Relaxed structures from a DFT study of an O vacancy near the interface of amorphous HfO2 on amorphous InGa3Zn2O8

They can include metastable forms and reference structures, such as a clean host or a free molecule. Learned potentials proposed many of the starting structures, and made any amorphous part.

A reaction's end (Ga30HHf40In10O159Zn20, charge +1), relaxed in r2SCAN:
260
Lattice="11 0 0 0 11 0 0 0 25.96" pbc="T T T"
Ga 0.878 4.826 0.209
O 0.623 1.34 0.4
Ga 1.775 9.316 0.607
O 4.54 5.733 0.705
O 3.401 8.423 0.782
O 10.313 5.833 0.949
O 0.355 8.168 0.913
Zn 4.803 1.963 1.06
In 9.763 2.45 1.142
O 7.742 9.899 1.315
O 1.861 5.546 1.653
O 7.198 5.867 1.723
Zn 7.338 0.815 1.772
Zn 7.051 7.963 1.828
In 9.813 9.744 1.887
Ga 4.608 9.957 2.005
O 1.09 10.397 1.97
Ga 1.423 1.31 2.149
O 6.268 2.688 2.134
Zn 5.733 4.609 2.109
O 3.192 2.021 2.163
Ga 0.533 6.783 2.286
O 0.631 3.061 2.386
In 3.513 6.812 2.426
O 9.003 7.739 2.399
O 9.343 0.848 2.456
O 8.927 3.738 2.581
Ga 8.905 5.636 2.572
Zn 2.662 3.867 2.704
O 5.234 8.124 2.842
O 5.893 0.161 3.07
O 1.766 7.908 3.084
O 4.251 4.942 3.367
O 3.439 10.205 3.453
Zn 7.566 2.884 3.649
O 10.627 5.812 3.572
Zn 4.128 1.036 3.749
Ga 1.616 9.699 3.734
Ga 0.196 4.086 3.911
O 10.274 9.652 4.011
O 1.203 0.772 4.075
O 8.213 6.023 4.341
In 10.111 0.794 4.526
In 9.043 7.951 4.543
O 1.935 4.289 4.559
Ga 6.804 10.662 4.56
Ga 5.423 7.907 4.704
O 7.096 8.884 4.725
O 3.467 6.934 4.873
O 8.068 1.002 4.988
O 10.275 2.969 5.041
O 6.596 3.566 5.109
Ga 3.496 5.086 5.169
O 3.696 2.005 5.278
Ga 7.2 5.195 5.579
O 1.644 9.329 5.577
O 5.881 6.449 5.703
O 5.896 0.273 6.032
In 1.921 1.279 6.039
Zn 5.071 2.914 6.207
Ga 2.774 8.042 6.153
O 4.582 8.715 6.355
O 9.757 7.917 6.484
O 10.849 0.347 6.57
Zn 0.038 9.336 6.678
Ga 7.493 1.153 6.814
Ga 10.448 3.412 6.817
O 4.087 4.553 6.847
Ga 4.755 10.397 7.145
O 1.074 2.693 7.321
O 7.925 5.21 7.3
O 10.529 5.162 7.3
O 3.039 0.031 7.402
Zn 5.67 7.244 7.409
O 9.104 2.324 7.592
O 6.326 2.358 7.6
Ga 9.12 6.63 7.638
O 2.028 7.458 7.722
O 8.335 10.768 7.802
Ga 9.96 0.621 8.234
O 7.411 7.666 8.23
Zn 0.927 5.898 8.284
O 5.788 10.421 8.649
In 7.702 3.628 8.701
O 0.387 9.85 8.666
Ga 4.211 4.681 8.785
O 4.552 6.67 8.879
Ga 7.457 9.434 8.867
Ga 2.2 10.355 8.907
Zn 1.772 2.679 9.033
O 3.773 2.882 9.147
Zn 5.473 1.56 9.197
O 10.207 6.916 9.223
Ga 2.86 7.408 9.455
O 6.009 4.633 9.611
O 2.373 5.482 9.599
O 3.47 9.196 9.568
O 1.951 0.794 9.979
Ga 10.721 8.708 10.019
O 9.928 1.024 10.063
O 7.192 2.054 10.095
O 8.949 9.346 10.139
In 6.327 6.656 10.19
O 8.873 4.171 10.461
O 6.43 8.836 10.492
O 1.347 7.861 10.601
Ga 9.56 5.885 10.689
Ga 4.878 9.91 10.668
O 4.85 0.733 10.801
O 1.136 3.16 10.772
Ga 8.316 0.929 11.018
Zn 0.507 0.459 11.17
In 3.317 2.016 11.212
O 8.15 6.868 11.193
Ga 1.848 4.83 11.408
Zn 7.221 3.47 11.558
O 3.539 4.042 11.691
O 10.982 5.34 11.692
Ga 7.954 8.807 11.694
O 5.068 6.705 11.862
O 0.083 9.619 11.859
In 10.271 3.145 12.011
O 7.696 10.681 12.216
O 4.513 9.391 12.382
O 8.345 2.101 12.512
Ga 4.741 5.079 12.513
Ga 1.134 8.059 12.492
O 10.974 1.3 12.844
O 2.104 6.339 12.818
O 2.804 0.954 12.928
O 6.237 4.136 12.979
Zn 5.68 8.077 13.182
O 1.28 3.738 13.347
O 10.584 7.426 13.405
O 7.582 8.253 13.387
Zn 10.341 10.407 13.463
Zn 3.447 10.233 13.626
O 9.696 4.203 13.8
Hf 0.236 5.532 13.865
Hf 7.406 0.81 14.076
Hf 1.563 1.962 14.1
O 2.105 8.632 14.055
O 4.28 5.245 14.36
Zn 8.918 7.471 14.525
O 5.718 2.02 14.689
Hf 3.167 6.924 14.691
O 8.893 10.668 14.741
Hf 5.705 4.01 15.03
O 4.904 7.949 14.961
O 0.48 10.749 15.056
O 8.469 2.136 15.335
O 6.102 10.615 15.269
O 1.646 5.679 15.36
O 3.043 2.467 15.498
O 3.274 10.594 15.524
O 7.293 5.064 15.592
O 10.052 5.959 15.611
O 0.429 2.137 15.784
Hf 9.101 4.1 15.785
Hf 9.924 0.833 16.107
Hf 4.589 0.987 16.095
O 7.933 7.877 16.148
Hf 1.553 9.453 16.135
Hf 6.151 8.857 16.402
O 2.688 7.667 16.588
O 10.977 8.107 16.705
O 5.388 3.919 17.02
O 10.937 4.102 17.032
Hf 0.665 6.202 17.066
Hf 1.818 2.975 17.152
O 5.456 7.168 17.534
O 10.076 10.373 17.515
O 5.933 1.191 17.611
O 8.417 4.254 17.709
Hf 9.114 8.481 17.727
Hf 6.827 5.614 17.78
O 9.496 1.815 17.895
O 3.474 1.852 17.89
O 4.921 9.694 17.92
O 7.465 9.679 17.9
O 2.107 10.099 17.889
O 2.166 4.811 18.013
Hf 3.674 8.056 18.399
O 1.018 1.79 18.595
O 8.219 6.827 18.666
Hf 5.26 2.824 18.781
Hf 10.031 3.627 18.876
O 10.731 5.741 18.895
O 1.633 7.484 18.96
Hf 6.371 10.909 19.195
Hf 10.034 0.401 19.262
Hf 2.635 0.487 19.311
O 6.03 4.763 19.4
O 10.114 8.414 19.539
O 3.824 6.464 19.684
O 6.88 2.073 19.808
Hf 1.759 5.598 19.908
O 4.597 0.908 19.994
O 3.225 9.384 20.061
O 8.319 10.782 20.12
O 8.82 4.497 20.249
O 0.74 10.766 20.192
O 0.691 3.892 20.335
O 4.153 3.415 20.411
Hf 9.443 6.477 20.417
O 9.802 2.069 20.487
Hf 0.953 8.74 20.472
O 6.096 9.712 20.929
O 2.334 1.591 21.144
Hf 4.741 5.285 21.14
Hf 7.637 3.196 21.278
O 0.394 6.773 21.256
O 8.018 7.65 21.295
Hf 0.527 2.281 21.522
O 2.65 5.551 21.73
Hf 4.347 8.942 21.788
Hf 8.054 9.592 21.789
O 10.203 9.434 21.932
Hf 4.199 2.001 21.954
O 6.636 4.832 21.966
O 5.302 7.124 21.99
O 2.261 8.408 22.123
O 9.134 5.688 22.448
O 4.107 10.895 22.459
O 6.213 2.032 22.554
O 4.244 3.927 22.882
Hf 7.232 6.619 22.92
O 8.682 2.804 22.98
O 0.437 3.457 23.131
Hf 1.627 6.729 23.051
O 0.388 0.905 23.244
O 7.187 8.654 23.491
O 8.577 10.754 23.481
Hf 10.605 10.12 23.711
Hf 9.649 4.391 23.878
O 4.252 8.857 23.935
O 3.111 1.677 23.983
O 0.355 8.192 23.981
Hf 7.127 2.253 24.421
O 5.804 5.916 24.436
O 3.112 6.314 24.369
Hf 3.713 10.764 24.366
O 0.324 5.763 24.505
Hf 1.224 2.176 24.664
O 8.501 6.524 24.714
Hf 4.135 4.46 24.762
O 5.817 0.16 24.891
O 1.855 10.266 24.989
O 8.014 3.93 25.086
Hf 7.563 9.847 25.16
Hf 4.632 7.43 25.327
O 5.402 2.958 25.391
Hf 10.202 7.312 25.383
O 9.556 9.35 25.43
O 10.647 3.489 25.539
O 2.323 3.795 25.466
Zn 7.184 5.512 25.825
H 5.563 0.17 25.864
O 8.082 1.183 25.851
O 6.312 8.329 25.943

A reaction's end (Ga30HHf40In10O159Zn20, charge +1), relaxed in r2SCAN:
260
Lattice="11 0 0 0 11 0 0 0 25.96" pbc="T T T"
Ga 0.904 4.854 0.194
O 0.857 1.257 0.291
O 4.608 5.603 0.675
O 3.436 8.124 0.758
O 10.359 5.858 0.93
Zn 4.905 1.888 1.03
O 0.264 8.232 0.955
Ga 1.911 9.103 0.983
In 9.734 2.473 1.109
O 7.751 9.907 1.325
Zn 7.393 0.815 1.749
O 1.886 5.54 1.667
O 7.226 5.833 1.732
Zn 7.052 7.94 1.833
In 9.809 9.744 1.917
Ga 4.696 10.015 2.049
Ga 1.481 1.307 2.138
O 3.264 1.997 2.144
O 6.364 2.657 2.117
Zn 5.766 4.547 2.082
O 1.105 10.428 2.061
O 0.643 3.007 2.323
Ga 0.563 6.789 2.277
In 3.607 6.731 2.425
O 8.976 7.731 2.438
O 9.417 0.866 2.462
O 9.028 3.772 2.632
Ga 8.922 5.676 2.6
Zn 2.692 3.834 2.675
O 1.857 8.037 2.884
O 5.27 8.1 2.873
O 5.948 0.192 3.09
O 4.283 4.882 3.371
O 3.521 10.214 3.55
O 10.68 5.837 3.574
Zn 7.636 2.881 3.663
Zn 4.181 1.07 3.773
Ga 0.163 4.055 3.838
Ga 1.695 9.781 3.807
O 10.221 9.672 4.045
O 1.258 0.793 4.132
O 8.262 6.024 4.387
In 10.145 0.796 4.542
O 1.917 4.201 4.512
In 9.04 7.97 4.581
Ga 6.841 10.68 4.579
Ga 5.453 7.936 4.717
O 3.37 6.861 4.842
O 7.107 8.904 4.781
O 8.094 1.022 5.004
O 10.287 2.967 5.035
O 6.636 3.569 5.105
Ga 3.455 5.023 5.156
O 3.736 2.074 5.273
Ga 7.199 5.207 5.585
O 1.599 9.229 5.567
O 5.858 6.446 5.687
O 5.898 0.283 6.032
In 1.957 1.39 6.052
Zn 5.114 2.952 6.215
Ga 2.757 7.971 6.15
O 4.555 8.691 6.333
O 9.744 7.938 6.522
O 10.875 0.372 6.598
Zn 0.028 9.356 6.697
Ga 7.5 1.166 6.822
Ga 10.437 3.434 6.806
O 4.075 4.558 6.849
Ga 4.742 10.385 7.115
O 1.082 2.769 7.327
O 7.897 5.226 7.318
O 10.504 5.18 7.305
O 3.025 0.031 7.361
Zn 5.656 7.223 7.406
O 9.108 2.34 7.598
O 6.334 2.366 7.61
Ga 9.106 6.638 7.655
O 2.016 7.438 7.734
O 8.332 10.782 7.813
Ga 9.959 0.634 8.242
O 7.39 7.671 8.232
Zn 0.908 5.89 8.303
O 5.77 10.414 8.627
In 7.7 3.636 8.714
O 0.384 9.846 8.675
Ga 4.197 4.678 8.791
O 4.539 6.667 8.88
Ga 7.443 9.44 8.863
Ga 2.194 10.364 8.881
Zn 1.756 2.689 9.048
O 3.765 2.876 9.146
Zn 5.472 1.548 9.19
O 10.196 6.916 9.24
Ga 2.848 7.406 9.46
O 3.457 9.199 9.55
O 5.996 4.632 9.618
O 2.363 5.473 9.608
O 1.946 0.797 9.964
Ga 10.714 8.709 10.026
O 9.93 1.03 10.071
O 7.188 2.05 10.097
O 8.938 9.349 10.138
In 6.317 6.659 10.185
O 8.865 4.172 10.472
O 6.417 8.844 10.49
O 1.342 7.857 10.607
Ga 9.55 5.887 10.706
Ga 4.857 9.904 10.662
O 4.847 0.725 10.795
O 1.13 3.153 10.789
Ga 8.314 0.927 11.02
Zn 0.514 0.459 11.173
In 3.318 2.012 11.207
O 8.136 6.871 11.196
Ga 1.843 4.827 11.419
Zn 7.214 3.465 11.562
O 3.534 4.036 11.695
O 10.976 5.335 11.698
Ga 7.942 8.811 11.691
O 5.054 6.706 11.853
O 0.077 9.619 11.857
In 10.265 3.14 12.017
O 7.691 10.682 12.218
O 4.483 9.381 12.372
O 8.342 2.099 12.514
Ga 4.736 5.08 12.508
Ga 1.128 8.057 12.495
O 10.975 1.297 12.85
O 2.096 6.337 12.822
O 2.801 0.953 12.922
O 6.231 4.14 12.978
Zn 5.665 8.078 13.172
O 1.275 3.739 13.357
O 10.572 7.422 13.4
O 7.565 8.257 13.384
Zn 10.333 10.405 13.462
Zn 3.435 10.229 13.627
O 9.69 4.203 13.799
Hf 0.23 5.531 13.868
Hf 7.404 0.811 14.077
Hf 1.568 1.962 14.102
O 2.095 8.628 14.059
O 4.273 5.249 14.353
Zn 8.907 7.472 14.513
O 5.72 2.022 14.686
Hf 3.161 6.926 14.694
O 8.886 10.663 14.745
Hf 5.693 4.011 15.027
O 4.898 7.949 14.954
O 0.469 10.733 15.055
O 8.475 2.134 15.335
O 6.09 10.614 15.258
O 1.642 5.68 15.362
O 3.054 2.478 15.492
O 3.257 10.601 15.524
O 7.284 5.064 15.585
O 10.047 5.956 15.611
O 0.448 2.114 15.796
Hf 9.089 4.101 15.781
Hf 9.925 0.827 16.107
Hf 4.584 0.987 16.09
O 7.926 7.869 16.137
Hf 1.545 9.451 16.142
Hf 6.147 8.856 16.389
O 2.692 7.673 16.593
O 10.975 8.098 16.701
O 5.38 3.93 17.015
O 10.931 4.093 17.026
Hf 0.658 6.194 17.065
Hf 1.823 2.972 17.155
O 5.455 7.179 17.536
O 10.079 10.367 17.511
O 5.933 1.202 17.595
O 8.41 4.248 17.704
Hf 9.111 8.476 17.712
Hf 6.824 5.619 17.775
O 3.473 1.843 17.883
O 9.498 1.802 17.897
O 4.912 9.707 17.902
O 7.463 9.682 17.877
O 2.09 10.099 17.901
O 2.163 4.809 18.01
Hf 3.676 8.061 18.406
O 1.028 1.798 18.613
O 8.228 6.825 18.654
Hf 5.261 2.838 18.775
Hf 10.026 3.62 18.87
O 10.739 5.734 18.9
O 1.637 7.486 18.96
Hf 6.356 10.912 19.166
Hf 10.009 0.379 19.267
Hf 2.632 0.49 19.314
O 6.022 4.777 19.389
O 10.121 8.418 19.52
O 3.818 6.462 19.681
O 6.883 2.091 19.789
Hf 1.758 5.594 19.908
O 4.6 0.914 19.988
O 3.22 9.402 20.068
O 8.285 10.779 20.106
O 8.827 4.501 20.239
O 0.721 10.777 20.214
O 0.697 3.876 20.331
O 4.144 3.421 20.395
Hf 9.443 6.479 20.413
O 9.792 2.057 20.479
Hf 0.958 8.739 20.455
O 6.06 9.684 20.878
Hf 4.734 5.29 21.144
O 2.349 1.567 21.17
Hf 7.643 3.195 21.276
O 0.397 6.793 21.259
O 7.991 7.634 21.274
Hf 0.53 2.258 21.491
O 2.639 5.551 21.73
Hf 4.325 8.972 21.825
Hf 7.969 9.579 21.766
Hf 4.229 1.996 21.941
O 6.638 4.844 21.938
O 10.11 9.423 21.899
O 5.264 7.134 22.025
O 2.274 8.422 22.118
O 9.14 5.679 22.437
O 6.245 2.061 22.517
O 4.231 10.919 22.515
O 4.251 3.907 22.866
Hf 7.241 6.601 22.916
O 8.713 2.801 22.967
O 0.438 3.452 23.09
Hf 1.652 6.747 23.054
O 0.44 0.853 23.29
O 8.489 10.799 23.44
O 7.159 8.633 23.48
Hf 10.464 10.144 23.649
Hf 9.649 4.395 23.886
O 3.173 1.645 24.044
O 0.395 8.281 23.994
O 4.252 8.904 23.999
O 3.157 6.285 24.325
Hf 7.184 2.149 24.401
O 5.851 5.865 24.421
O 0.34 5.79 24.482
Hf 4.06 10.851 24.485
Hf 1.298 2.258 24.594
O 8.537 6.491 24.703
O 6.013 0.26 24.841
Hf 4.205 4.416 24.771
O 8.05 3.888 25.09
Hf 7.472 9.84 25.172
Hf 4.66 7.384 25.275
O 5.458 2.906 25.373
Hf 10.216 7.355 25.356
O 9.489 9.34 25.36
O 10.712 3.472 25.54
O 2.359 3.84 25.451
O 2.214 10.273 25.453
H 1.652 0.058 25.774
Zn 7.222 5.469 25.829
O 8.265 1.258 25.9
O 6.336 8.276 25.952

A reaction's end (Ga30HHf40In10O159Zn20, charge +1), relaxed in r2SCAN:
260
Lattice="11 0 0 0 11 0 0 0 25.96" pbc="T T T"
O 6.244 8.398 0.053
Ga 0.884 4.852 0.162
O 0.598 1.327 0.405
Ga 1.831 9.35 0.613
O 4.535 5.737 0.738
O 10.3 5.863 0.926
O 0.427 8.167 0.861
O 3.443 8.418 0.922
H 4.491 10.768 0.887
Zn 4.82 2.151 1.031
In 9.767 2.427 1.099
O 7.722 9.944 1.339
O 1.838 5.524 1.646
Zn 7.322 0.842 1.742
O 7.214 5.851 1.704
Zn 7.097 7.952 1.807
In 9.812 9.784 1.848
O 1.077 10.377 1.988
Ga 1.417 1.273 2.141
O 3.228 1.944 2.099
Ga 4.561 9.714 2.147
O 6.313 2.651 2.157
Zn 5.76 4.62 2.151
Ga 0.517 6.784 2.253
O 0.677 3.031 2.398
O 9.029 7.764 2.367
O 9.368 0.85 2.487
Ga 8.924 5.622 2.54
In 3.477 6.732 2.47
O 8.979 3.728 2.57
Zn 2.632 3.804 2.702
O 5.255 8.043 2.88
O 5.818 0.065 3.007
O 1.734 7.858 3.126
O 4.235 4.853 3.371
O 3.387 10.139 3.502
O 10.618 5.804 3.553
Zn 4.102 0.976 3.723
Zn 7.655 2.856 3.667
Ga 1.535 9.649 3.761
Ga 0.168 4.067 3.889
O 10.329 9.628 3.997
O 1.217 0.761 4.086
O 8.195 6.033 4.3
In 10.121 0.776 4.53
In 9.077 7.937 4.519
Ga 6.785 10.646 4.498
O 1.906 4.256 4.566
Ga 5.468 7.87 4.74
O 7.118 8.875 4.703
O 3.48 6.87 4.873
O 8.052 0.974 4.954
O 10.245 2.961 5.033
O 6.627 3.554 5.083
O 3.708 2.002 5.231
Ga 3.471 5.021 5.179
Ga 7.235 5.177 5.567
O 1.639 9.286 5.604
O 5.905 6.414 5.728
O 5.882 0.237 5.986
In 1.942 1.274 6.03
Ga 2.775 7.989 6.139
Zn 5.097 2.891 6.168
O 4.587 8.672 6.348
O 9.754 7.896 6.474
O 10.85 0.325 6.567
Zn 0.039 9.308 6.702
Ga 7.477 1.102 6.788
Ga 10.453 3.395 6.809
O 4.095 4.508 6.848
Ga 4.758 10.362 7.123
O 1.081 2.676 7.312
O 10.542 5.144 7.295
O 7.948 5.18 7.288
O 3.052 0.018 7.39
Zn 5.674 7.205 7.431
O 6.329 2.32 7.576
O 9.107 2.302 7.576
Ga 9.13 6.609 7.637
O 2.045 7.412 7.72
O 8.336 10.738 7.781
Ga 9.95 0.611 8.221
O 7.419 7.636 8.235
Zn 0.935 5.864 8.293
O 5.798 10.398 8.62
In 7.708 3.595 8.686
O 0.4 9.82 8.667
Ga 4.216 4.65 8.789
O 4.554 6.636 8.892
Ga 7.46 9.409 8.862
Ga 2.21 10.336 8.896
Zn 1.771 2.657 9.031
Zn 5.47 1.529 9.182
O 3.776 2.854 9.152
O 10.214 6.896 9.222
Ga 2.861 7.38 9.459
O 6.022 4.606 9.603
O 2.375 5.454 9.61
O 3.478 9.17 9.555
O 1.953 0.771 9.97
O 9.922 1 10.05
Ga 10.728 8.69 10.025
O 7.188 2.031 10.082
O 8.952 9.325 10.135
In 6.334 6.629 10.201
O 8.873 4.154 10.45
O 6.431 8.82 10.489
O 1.353 7.842 10.607
Ga 9.564 5.867 10.688
Ga 4.873 9.88 10.672
O 4.848 0.702 10.788
O 1.133 3.135 10.769
Ga 8.315 0.917 11.017
Zn 0.504 0.445 11.157
In 3.318 1.989 11.213
O 8.156 6.853 11.197
Ga 1.846 4.797 11.421
Zn 7.208 3.46 11.539
O 3.543 4.017 11.695
O 10.982 5.321 11.696
Ga 7.957 8.795 11.696
O 5.066 6.688 11.862
O 0.085 9.604 11.863
In 10.262 3.14 12.018
O 7.705 10.668 12.218
O 4.506 9.367 12.384
O 8.334 2.097 12.505
Ga 4.732 5.066 12.523
Ga 1.136 8.042 12.499
O 10.961 1.288 12.826
O 2.109 6.322 12.831
O 2.792 0.933 12.927
O 6.246 4.14 12.971
Zn 5.682 8.058 13.185
O 1.28 3.719 13.339
O 10.585 7.406 13.407
O 7.584 8.238 13.39
Zn 10.345 10.405 13.464
Zn 3.448 10.218 13.63
O 9.702 4.193 13.815
Hf 0.244 5.518 13.875
Hf 7.405 0.808 14.08
Hf 1.543 1.935 14.102
O 2.099 8.62 14.065
O 4.295 5.239 14.372
Zn 8.913 7.442 14.531
O 5.713 2.026 14.69
Hf 3.169 6.917 14.705
O 8.904 10.673 14.743
Hf 5.742 4.018 15.028
O 4.906 7.942 14.965
O 0.509 10.795 15.053
O 8.451 2.136 15.342
O 6.104 10.617 15.26
O 1.654 5.663 15.377
O 3.016 2.439 15.494
O 3.285 10.576 15.528
O 7.328 5.067 15.594
O 10.065 5.954 15.62
O 0.381 2.195 15.767
Hf 9.128 4.085 15.809
Hf 9.922 0.847 16.111
Hf 4.583 0.991 16.095
Hf 1.551 9.463 16.139
O 7.932 7.867 16.156
Hf 6.154 8.863 16.401
O 2.686 7.673 16.599
O 10.978 8.114 16.702
O 5.399 3.952 17.016
Hf 1.814 2.996 17.146
O 10.945 4.124 17.067
Hf 0.673 6.213 17.081
O 5.463 7.191 17.547
O 10.093 10.384 17.509
O 5.935 1.219 17.597
O 8.429 4.272 17.728
Hf 9.118 8.495 17.726
Hf 6.842 5.635 17.782
O 9.498 1.829 17.898
O 3.479 1.873 17.881
O 4.921 9.722 17.908
O 7.473 9.701 17.882
O 2.105 10.106 17.893
O 2.174 4.823 18.029
Hf 3.677 8.079 18.41
O 1.032 1.808 18.581
O 8.23 6.849 18.682
Hf 5.259 2.856 18.776
Hf 10.041 3.643 18.903
O 10.745 5.76 18.924
O 1.639 7.504 18.971
Hf 6.362 10.933 19.175
Hf 10.013 0.403 19.267
Hf 2.641 0.51 19.303
O 6.047 4.789 19.404
O 10.121 8.445 19.537
O 3.823 6.482 19.681
O 6.883 2.114 19.796
Hf 1.763 5.612 19.924
O 4.603 0.942 19.98
O 3.222 9.417 20.068
O 8.291 10.807 20.116
O 0.729 10.796 20.201
O 8.844 4.527 20.28
O 4.144 3.457 20.401
O 0.708 3.897 20.361
Hf 9.441 6.511 20.441
O 9.822 2.076 20.474
Hf 0.964 8.768 20.463
O 6.07 9.716 20.889
O 2.35 1.587 21.142
Hf 4.747 5.328 21.145
Hf 7.617 3.237 21.278
O 0.39 6.821 21.275
O 8.006 7.676 21.317
Hf 0.543 2.263 21.522
O 2.646 5.611 21.75
Hf 4.331 8.993 21.827
Hf 7.983 9.625 21.793
Hf 4.207 2.036 21.948
O 10.119 9.474 21.927
O 6.64 4.886 21.971
O 5.277 7.164 22.015
O 2.262 8.462 22.131
O 6.22 2.101 22.53
O 9.136 5.724 22.497
O 4.208 10.944 22.475
O 8.713 2.784 22.937
O 4.252 3.983 22.866
Hf 7.227 6.658 22.952
O 0.486 3.418 23.143
Hf 1.622 6.793 23.06
O 0.421 0.876 23.267
O 7.133 8.703 23.501
O 8.507 10.825 23.484
Hf 10.49 10.171 23.692
Hf 9.686 4.351 23.846
O 3.196 1.737 23.969
O 0.364 8.298 24
O 4.27 8.914 23.992
Hf 7.154 2.194 24.402
O 3.085 6.354 24.408
Hf 3.997 10.885 24.435
O 0.306 5.81 24.478
O 5.784 5.962 24.462
Hf 1.292 2.129 24.68
Hf 4.135 4.489 24.744
O 8.444 6.647 24.756
O 5.979 0.321 24.89
O 8.027 3.949 25.012
Hf 7.455 9.914 25.185
O 2.166 10.452 25.181
O 5.44 3.027 25.384
Hf 4.61 7.448 25.359
Hf 10.188 7.368 25.371
O 10.686 3.501 25.527
O 2.34 3.8 25.465
O 9.518 9.407 25.453
Zn 7.201 5.488 25.802
O 8.218 1.298 25.906
